Relaxed crystal structures

La3Zn3Ge2SbO14 (P321), relaxed in r2SCAN:
{"group": "P321", "cell": {"a": 8.334, "c": 5.244}, "sites": [["La", "3e", 0.4212, 0, 0], ["Zn", "3f", 0.7634, 0, 0.5], ["Ge", "2d", "1/3", "2/3", 0.5501], ["Sb", "1a", 0, 0, 0], ["O", "2d", "1/3", "2/3", 0.2162], ["O", "6g", 0.0834, 0.2238, 0.2193], ["O", "6g", 0.151, 0.6805, 0.7]]}

La3Zn3Ge2SbO14 (P3), relaxed in r2SCAN:
{"group": "P3", "cell": {"a": 8.344, "c": 5.215}, "sites": [["La", "3d", 0.4274, 0.0081, 0.018], ["Zn", "3d", 0.7615, 0.0033, 0.5023], ["Ge", "1b", "1/3", "2/3", 0.5223], ["Ge", "1c", "2/3", "1/3", 0.451], ["Sb", "1a", 0, 0, -0.0017], ["O", "1b", "1/3", "2/3", 0.183], ["O", "1c", "2/3", "1/3", 0.7849], ["O", "3d", 0.0964, 0.2285, 0.2116], ["O", "3d", 0.2228, 0.078, 0.7772], ["O", "3d", 0.1178, 0.6191, 0.6469], ["O", "3d", 0.7185, 0.1789, 0.2883]]}

Nd3Ga3Al2SnO14 (P321), relaxed in r2SCAN:
{"group": "P321", "cell": {"a": 8.154, "c": 5.106}, "sites": [["Nd", "3e", 0.4294, 0, 0], ["Ga", "3f", 0.7527, 0, 0.5], ["Al", "2d", "1/3", "2/3", 0.4603], ["Sn", "1a", 0, 0, 0], ["O", "2d", "1/3", "2/3", 0.8006], ["O", "6g", 0.0817, 0.2298, 0.7585], ["O", "6g", 0.1494, 0.6837, 0.3052]]}

Y3Ga3Al2SnO14 (P321), relaxed in r2SCAN:
{"group": "P321", "cell": {"a": 7.984, "c": 5.055}, "sites": [["Y", "3e", 0.4278, 0, 0], ["Ga", "3f", 0.7522, 0, 0.5], ["Al", "2d", "1/3", "2/3", 0.455], ["Sn", "1a", 0, 0, 0], ["O", "2d", "1/3", "2/3", 0.7992], ["O", "6g", 0.0743, 0.2319, 0.7549], ["O", "6g", 0.1396, 0.671, 0.2941]]}
